Relaxed surfaces of GeNb2Te4 (P21/c)

Miller indices refer to the conventional cell with roughly a = 7.3 Å, b = 7.9 Å, c = 6.5 Å, beta = 107.1°. A slab's termination, or an adsorbate's site, needn't be the most stable one. Unless it was free, the lattice is the bulk crystal's, which may come from another functional.

A (100) slab (4 Ge, 8 Nb and 16 Te atoms), relaxed in r2SCAN+rVV10:
28
Lattice="6.4899 0 0 0 7.942 0 0 0 25.7895" pbc="T T F"
Te 2.471 0.913 7.391
Te 5.716 3.058 7.391
Te 2.944 4.881 7.387
Te 6.188 7.032 7.387
Ge 4.328 0 9.276
Nb 0.396 1.267 9.283
Nb 3.64 2.704 9.283
Ge 1.083 3.971 9.276
Nb 5.019 5.239 9.278
Nb 1.774 6.674 9.278
Te 2.474 0.915 11.175
Te 5.719 3.056 11.175
Te 2.941 4.888 11.166
Te 6.186 7.025 11.166
Te 0.322 0.917 14.624
Te 3.567 3.054 14.624
Te 0.789 4.886 14.614
Te 4.034 7.027 14.614
Ge 2.18 0 16.513
Nb 4.734 1.268 16.511
Nb 1.489 2.703 16.511
Ge 5.425 3.971 16.513
Nb 2.867 5.238 16.506
Nb 6.112 6.675 16.506
Te 0.319 0.91 18.402
Te 3.564 3.061 18.402
Te 0.792 4.884 18.398
Te 4.036 7.029 18.398
